Relaxed structures: P21/c La2SiO5(100) on P42/mnm SnO2(110)

2 cells of La2SiO5(100) on 5 of SnO2(110), with [010] along [1-11]; the film is strained by +4.0% and −1.5% in the plane and −1.2% along its normal. The learned potential PET-MAD placed the film on the substrate, for up to three pairs of terminations. DFT then relaxed up to 6 Å on each side of the interface, with the rest of the substrate held and the rest of the film rigid, and the same atoms of each slab alone.

The interface (48 La, 240 O, 24 Si and 60 Sn atoms), relaxed in r2SCAN+rVV10:
372
Lattice="3.2048 6.7203 0 -12.8193 6.7203 0 0 0 60.48" pbc="T T F"
O -0.001 0 7.779
O -9.616 6.721 7.779
O -6.411 6.721 7.779
O -3.206 6.721 7.779
O -0.001 6.721 7.779
O -8.013 4.6 8.95
O -4.808 4.6 8.95
O -1.603 4.6 8.95
O 1.602 4.6 8.95
Sn -11.217 6.716 8.944
Sn -8.012 6.716 8.944
Sn -4.808 6.716 8.944
Sn -1.603 6.716 8.944
Sn 1.602 6.716 8.944
O -8.013 11.32 8.95
O -1.602 2.111 8.952
O -11.217 8.831 8.952
O -8.012 8.831 8.952
O -4.807 8.831 8.952
O -1.602 8.831 8.952
Sn -3.206 3.356 9.215
Sn -0.001 3.356 9.215
Sn -9.616 10.076 9.215
Sn -6.411 10.076 9.215
Sn -3.206 10.076 9.215
O -9.613 6.716 10.392
O -6.408 6.716 10.392
O -3.203 6.716 10.392
O 0.001 6.716 10.392
O -9.613 13.437 10.392
O -3.205 3.359 11.208
O -0.001 3.359 11.208
O -9.615 10.08 11.208
O -6.41 10.08 11.208
O -3.205 10.08 11.208
Sn -9.615 6.718 12.438
Sn -6.41 6.718 12.438
Sn -3.205 6.718 12.438
Sn 0 6.718 12.438
Sn 3.205 6.718 12.438
O -1.602 1.313 12.485
Sn -4.808 3.358 12.528
Sn -1.603 3.358 12.528
Sn 1.602 3.358 12.528
O -8.012 5.403 12.486
O -4.807 5.403 12.486
O -1.603 5.403 12.486
O 1.602 5.403 12.486
O -11.217 8.033 12.485
O -8.012 8.033 12.485
O -4.807 8.033 12.485
O -1.602 8.033 12.485
Sn -8.012 10.078 12.528
Sn -4.808 10.078 12.528
O -8.012 12.123 12.486
O -6.41 3.36 13.784
O -3.205 3.36 13.784
O 0 3.36 13.784
O -9.614 10.08 13.784
O -6.41 10.08 13.784
O 0 0 14.532
O -9.614 6.72 14.532
O -6.41 6.72 14.532
O -3.205 6.72 14.532
O 0 6.72 14.532
O -1.602 2.054 15.838
Sn -6.41 3.36 15.838
Sn -3.205 3.36 15.838
Sn 0 3.36 15.838
O -8.012 4.666 15.838
O -4.807 4.666 15.838
O -1.602 4.666 15.838
O 1.602 4.666 15.838
Sn -11.217 6.72 15.838
Sn -8.012 6.72 15.838
Sn -4.807 6.72 15.838
Sn -1.602 6.72 15.838
Sn 1.602 6.72 15.838
O -11.217 8.774 15.838
O -8.012 8.774 15.838
O -4.807 8.774 15.838
O -1.602 8.774 15.838
Sn -9.614 10.08 15.838
Sn -6.41 10.08 15.838
O -8.012 11.386 15.838
O 0 0 17.145
O -9.614 6.72 17.145
O -6.41 6.72 17.145
O -3.205 6.72 17.145
O 0 6.72 17.145
O -6.41 3.36 17.892
O -3.205 3.36 17.892
O 0 3.36 17.892
O -9.614 10.08 17.892
O -6.41 10.08 17.892
Sn 0 0 19.199
O -1.602 1.306 19.199
Sn -4.807 3.36 19.199
Sn -1.602 3.36 19.199
Sn 1.602 3.36 19.199
O -8.012 5.414 19.199
O -4.807 5.414 19.199
O -1.602 5.414 19.199
O 1.602 5.414 19.199
Sn -9.614 6.72 19.199
Sn -6.41 6.72 19.199
Sn -3.205 6.72 19.199
Sn 0 6.72 19.199
O -11.217 8.026 19.199
O -8.012 8.026 19.199
O -4.807 8.026 19.199
O -1.602 8.026 19.199
Sn -8.012 10.08 19.199
Sn -4.807 10.08 19.199
O -8.012 12.135 19.199
O -6.41 3.36 20.505
O -3.205 3.36 20.505
O 0 3.36 20.505
O -9.614 10.08 20.505
O -6.41 10.08 20.505
O 0 0 21.253
O -9.614 6.72 21.253
O -6.41 6.72 21.253
O -3.205 6.72 21.253
O 0 6.72 21.253
Sn -3.197 3.374 22.537
O -8.023 4.669 22.52
O -4.805 4.67 22.532
O -1.58 4.671 22.546
O 1.602 4.665 22.534
Sn -11.198 6.711 22.532
Sn 1.571 6.721 22.536
O -11.224 8.759 22.53
O -4.804 8.768 22.547
Sn -9.629 10.071 22.535
Sn -6.406 10.073 22.525
O -1.598 2.056 22.558
Sn -6.407 3.365 22.553
Sn 0.005 3.358 22.553
Sn -8.012 6.71 22.59
Sn -4.81 6.718 22.569
Sn -1.585 6.726 22.602
O -8.019 8.766 22.577
O -1.593 8.776 22.558
O -8.021 11.382 22.555
O -0.008 0.011 23.793
O -9.628 6.728 23.939
O -6.43 6.698 23.907
O -3.199 6.651 23.878
O 0.036 6.698 23.935
O -6.407 10.127 24.54
O 0.043 3.339 24.606
O -6.412 3.447 24.57
O -3.155 3.415 24.559
O -9.693 10.037 24.562
O -4.827 8.047 25.707
O -1.569 8.075 25.714
Sn -9.66 13.337 25.748
Sn -8.027 10.046 25.775
O -8.086 12.095 25.821
Sn -4.773 3.386 25.876
Sn -1.572 3.36 25.873
Sn -3.188 6.827 25.923
Sn -4.828 10.07 25.915
O -1.521 1.27 26.041
Sn -9.649 6.599 26.045
Sn -6.365 6.753 26.002
Sn -11.223 10.055 26.011
O -7.959 5.411 26.107
O 1.568 5.423 26.084
O -4.788 5.454 26.056
Sn -0.009 6.835 26.129
O -1.566 5.478 26.171
O -11.324 7.917 26.189
O -8.044 7.948 26.15
O -3.15 3.445 27.149
O -9.539 9.953 27.123
O -6.489 9.993 27.124
O -3.199 10.004 27.11
O -0.033 3.295 27.242
O -3.217 7.17 27.893
O -9.9 6.453 28.071
O -5.944 7.037 28.189
O -0.277 7.192 28.157
La -8.102 8.844 28.821
La -1.821 4.828 28.892
La 0.471 1.352 28.979
Si -4.443 7.214 28.972
La -6.089 4.44 29.085
O -10.005 12.531 29.057
Si -0.144 8.338 29.346
O -1.826 2.292 29.395
O -4.53 2.733 29.526
Si -9.813 5.529 29.464
O 0.356 4.678 29.64
O -10.386 9.711 29.562
Si 1.968 4.596 29.728
O -4.151 5.752 29.684
O -8.221 5.285 29.792
O -7.315 10.803 29.796
O -4.398 8.321 30.172
O -10.437 6.587 30.528
O -0.227 7.652 30.855
O -8.064 8.117 31.041
O 0.407 1.499 31.178
O -1.967 4.689 31.197
O -5.936 4.612 31.405
O 2.166 4.709 31.376
La -1.589 2.361 31.988
La -10.256 9.09 31.968
La -3.903 5.661 32.077
La -7.882 5.838 32.081
La -2.511 9.115 32.068
La -0.045 5.736 32.155
La -6.517 9.34 32.179
La -8.946 12.707 32.179
O -8.437 10.387 33.016
O 0.38 3.412 33.139
O -3.592 3.472 33.079
O -9.876 6.913 33.143
O -5.975 6.92 33.077
O -2.221 7.004 33.069
O 1.813 7.005 33.117
O -4.616 10.292 33.06
O -2.266 9.53 34.642
O -8.676 12.89 34.642
Si -3.891 3.271 34.682
Si 0.401 3.904 34.693
O -0.203 5.444 34.665
Si -10.3 6.631 34.682
Si -6.008 7.264 34.693
O -6.613 8.805 34.665
O -3.15 1.924 35.261
O 1.915 4.104 35.27
O -9.559 5.284 35.261
O -4.495 7.464 35.27
La 1.885 6.696 35.491
La -1.957 7.093 35.485
La -4.524 10.056 35.491
La -8.366 10.453 35.485
O -0.348 2.83 35.634
O -3.56 4.538 35.615
O -6.757 6.19 35.634
O -9.969 7.899 35.615
O 0.065 6.861 37.253
O -3.129 8.507 37.274
O -6.345 10.221 37.253
O -9.538 11.867 37.274
La -2.164 2.99 37.396
La -4.727 5.956 37.404
La -8.574 6.35 37.396
La -11.137 9.316 37.404
O -0.332 1.042 37.623
O -6.741 4.402 37.623
O -2.196 5.583 37.619
O -8.605 8.943 37.619
O -4.421 3.515 38.247
O -0.072 4.245 38.222
Si -0.681 5.784 38.194
O -10.83 6.875 38.247
O -6.481 7.605 38.222
Si -7.091 9.144 38.194
Si -2.796 9.777 38.204
Si -9.206 13.137 38.204
O -2.096 2.709 39.796
O -8.506 6.069 39.796
O -4.526 6.079 39.79
O -0.688 6.221 39.775
O -10.936 9.439 39.79
O -3.145 9.504 39.782
O -7.098 9.581 39.775
O -9.555 12.864 39.782
La -4.151 3.793 40.697
La -0.143 3.796 40.689
La -10.561 7.153 40.697
La -6.552 7.156 40.689
La -2.845 7.308 40.886
La 1.167 7.311 40.88
La -9.254 10.668 40.886
La -5.243 10.671 40.88
O 0.158 1.602 41.791
O -2.299 4.887 41.8
O -6.251 4.962 41.791
O 1.539 5.028 41.784
O -8.709 8.247 41.8
O -4.871 8.388 41.784
O -0.889 8.398 41.776
O -7.298 11.759 41.776
O 1.436 7.589 43.33
O -4.974 10.949 43.33
Si -0.189 1.33 43.369
Si -6.598 4.69 43.369
Si -2.306 5.324 43.381
O -2.911 6.864 43.353
Si -8.716 8.684 43.381
O -9.321 10.224 43.353
O -5.857 3.344 43.948
O -12.267 6.704 43.948
O -0.793 5.524 43.958
O -7.203 8.884 43.958
La 1.745 5.152 44.173
La -0.822 8.115 44.179
La -4.665 8.512 44.173
La -7.232 11.475 44.179
O 0.142 2.598 44.303
O -3.055 4.249 44.322
O -6.267 5.958 44.303
O -9.465 7.609 44.322
O -2.643 8.281 45.941
O -9.052 11.641 45.941
O 0.573 6.566 45.961
O -5.836 9.927 45.961
La -1.025 4.015 46.092
La -4.872 4.409 46.084
La -7.435 7.375 46.092
La -11.281 7.769 46.084
O -3.039 2.462 46.311
O 1.506 3.642 46.307
O -9.449 5.822 46.311
O -4.903 7.003 46.307
O -0.719 1.574 46.935
O -7.128 4.934 46.935
O -2.78 5.664 46.91
Si -3.389 7.203 46.882
Si 0.905 7.836 46.892
O -9.189 9.025 46.91
Si -9.799 10.563 46.882
Si -5.504 11.196 46.892
O -3.368 7.661 48.447
O -9.777 11.021 48.447
O -4.799 4.112 48.484
O -0.804 4.152 48.475
O -11.208 7.472 48.484
O -7.213 7.512 48.475
O 0.545 7.557 48.459
O -5.865 10.917 48.459
La -0.42 1.945 49.379
La -2.882 5.161 49.356
La -6.83 5.305 49.379
La -9.292 8.521 49.356
La 0.905 5.37 49.59
La -5.505 8.73 49.59
La -1.501 8.716 49.622
La -7.911 12.076 49.622
O -4.874 6.444 50.426
O -11.283 9.804 50.426
O -2.526 2.863 50.471
O -8.936 6.223 50.471
O -1.217 6.411 50.487
O 2.824 6.538 50.471
O -7.627 9.771 50.487
O -3.585 9.898 50.471
O -4.482 2.443 52.1
Si -2.838 2.707 52.116
Si 1.465 3.399 52.072
O 0.734 4.899 52.092
O -10.891 5.804 52.1
Si -9.247 6.067 52.116
Si -4.945 6.759 52.072
O -5.675 8.259 52.092
O -2.268 1.269 52.673
O 0.642 2.135 52.651
O -2.346 4.109 52.746
O -8.678 4.629 52.673
O -5.768 5.495 52.651
La -1.272 6.205 52.71
La 2.956 6.709 52.701
O -3.458 7.077 52.667
O -8.756 7.469 52.746
La -7.682 9.565 52.71
La -3.454 10.069 52.701
O -9.868 10.437 52.667

The strained slab of P21/c La2SiO5(100) alone (48 La, 120 O and 24 Si atoms), relaxed in r2SCAN+rVV10:
192
Lattice="3.2048 6.7203 0 -12.8193 6.7203 0 0 0 38.4" pbc="T T F"
O -0.657 6.992 7.21
O -7.067 10.352 7.211
La 0.476 1.033 7.309
O -3.905 3.113 7.292
O 0.469 4.01 7.298
La -5.934 4.393 7.309
La -1.717 4.896 7.288
O -10.315 6.473 7.292
O -5.941 7.37 7.297
La -8.127 8.256 7.289
O -3.632 8.959 7.302
O -10.041 12.319 7.302
O -1.707 1.92 7.874
Si 1.957 4.34 7.896
O -8.117 5.28 7.874
O -3.733 6.187 7.876
Si -4.453 7.7 7.896
Si -0.152 8.383 7.857
O -10.143 9.547 7.876
Si -6.562 11.743 7.857
O -5.816 4.567 9.535
O -1.781 4.682 9.516
O 1.886 4.655 9.543
O -12.226 7.927 9.535
O -8.191 8.042 9.516
O -4.524 8.016 9.542
O -0.469 8.231 9.499
O -6.878 11.591 9.499
La -1.487 2.382 10.355
La -7.897 5.742 10.355
La -3.891 5.726 10.385
La -10.301 9.086 10.385
La -0.109 5.926 10.635
La -2.565 9.157 10.614
La -6.518 9.286 10.635
La -8.975 12.517 10.614
O 0.377 3.441 11.535
O -3.536 3.536 11.521
O -6.033 6.801 11.535
O -9.946 6.896 11.521
O -2.188 6.94 11.504
O 1.813 6.987 11.491
O -8.597 10.3 11.504
O -4.596 10.347 11.491
Si -3.894 3.263 13.095
Si 0.398 3.896 13.107
O -0.207 5.436 13.079
Si -10.304 6.623 13.095
Si -6.012 7.256 13.107
O -6.617 8.797 13.079
O -2.27 9.522 13.055
O -8.68 12.882 13.055
O -3.153 1.916 13.674
O 1.911 4.096 13.684
O -9.563 5.277 13.674
O -4.499 7.456 13.684
La 1.882 6.688 13.904
La -1.96 7.085 13.898
La -4.528 10.048 13.904
La -8.37 10.445 13.898
O -0.351 2.822 14.048
O -3.563 4.531 14.029
O -6.761 6.182 14.048
O -9.973 7.891 14.029
O 0.061 6.853 15.667
O -3.132 8.499 15.687
O -6.348 10.213 15.667
O -9.542 11.859 15.687
La -2.167 2.982 15.81
La -4.731 5.948 15.817
La -8.577 6.342 15.81
La -11.14 9.308 15.817
O -0.335 1.034 16.037
O -6.745 4.394 16.037
O -2.199 5.575 16.032
O -8.609 8.935 16.032
O -0.075 4.237 16.636
Si -0.685 5.776 16.608
O -6.485 7.597 16.636
Si -7.094 9.136 16.608
Si -2.8 9.769 16.618
Si -9.21 13.129 16.618
O -4.424 3.507 16.66
O -10.834 6.867 16.66
O -2.1 2.701 18.21
O -8.51 6.061 18.21
O -4.53 6.071 18.204
O -0.692 6.213 18.189
O -10.939 9.431 18.204
O -3.149 9.496 18.196
O -7.101 9.573 18.189
O -9.559 12.856 18.196
La -4.154 3.785 19.111
La -0.146 3.788 19.103
La -10.564 7.145 19.111
La -6.556 7.148 19.103
La -2.848 7.3 19.299
La 1.163 7.303 19.294
La -9.258 10.66 19.299
La -5.246 10.663 19.294
O 0.155 1.594 20.205
O -2.303 4.879 20.214
O -6.255 4.954 20.205
O 1.535 5.02 20.198
O -8.712 8.239 20.214
O -4.874 8.38 20.198
O -0.892 8.39 20.189
O -7.302 11.751 20.189
O 1.432 7.581 21.743
O -4.978 10.941 21.743
Si -0.192 1.322 21.783
Si -6.602 4.682 21.783
Si -2.31 5.316 21.794
O -2.915 6.856 21.767
Si -8.72 8.676 21.794
O -9.324 10.216 21.767
O -5.861 3.336 22.362
O -0.797 5.516 22.371
O -12.27 6.696 22.362
O -7.206 8.876 22.371
La 1.742 5.144 22.586
La -0.826 8.107 22.592
La -4.668 8.504 22.586
La -7.236 11.467 22.592
O 0.139 2.59 22.716
O -3.059 4.241 22.736
O -6.271 5.95 22.716
O -9.468 7.601 22.736
O 0.57 6.558 24.375
O -2.646 8.273 24.355
O -5.84 9.919 24.375
O -9.056 11.633 24.355
La -1.029 4.007 24.505
La -4.875 4.401 24.498
La -7.438 7.367 24.505
La -11.285 7.762 24.498
O -3.043 2.454 24.725
O 1.503 3.635 24.72
O -9.453 5.814 24.725
O -4.907 6.995 24.72
O -0.722 1.566 25.348
O -7.132 4.927 25.348
O -2.783 5.657 25.323
Si -3.392 7.195 25.296
Si 0.902 7.828 25.305
O -9.193 9.017 25.323
Si -9.802 10.556 25.296
Si -5.508 11.188 25.305
O -4.802 4.104 26.898
O -0.807 4.144 26.889
O -11.212 7.464 26.898
O -7.217 7.504 26.889
O 0.541 7.549 26.873
O -3.371 7.653 26.861
O -5.869 10.909 26.873
O -9.781 11.013 26.861
La -0.423 1.937 27.792
La -2.886 5.153 27.77
La -6.833 5.297 27.792
La -9.296 8.513 27.77
La 0.902 5.362 28.003
La -5.508 8.722 28.003
La -1.505 8.708 28.035
La -7.914 12.068 28.035
O -4.877 6.436 28.839
O -11.287 9.796 28.839
O -2.53 2.855 28.885
O -8.939 6.215 28.885
O -1.22 6.403 28.9
O 2.821 6.53 28.885
O -7.63 9.763 28.9
O -3.589 9.89 28.885
O -4.485 2.436 30.514
Si -2.841 2.699 30.529
Si 1.461 3.391 30.485
O 0.731 4.891 30.505
O -10.895 5.796 30.514
Si -9.251 6.059 30.529
Si -4.948 6.752 30.485
O -5.679 8.251 30.505
O -2.272 1.261 31.086
O 0.638 2.127 31.064
O -8.681 4.621 31.086
O -5.771 5.487 31.064
La -1.276 6.197 31.124
La 2.953 6.701 31.114
O -3.462 7.069 31.08
La -7.685 9.557 31.124
La -3.457 10.061 31.114
O -9.872 10.429 31.08
O -2.35 4.101 31.159
O -8.76 7.461 31.159
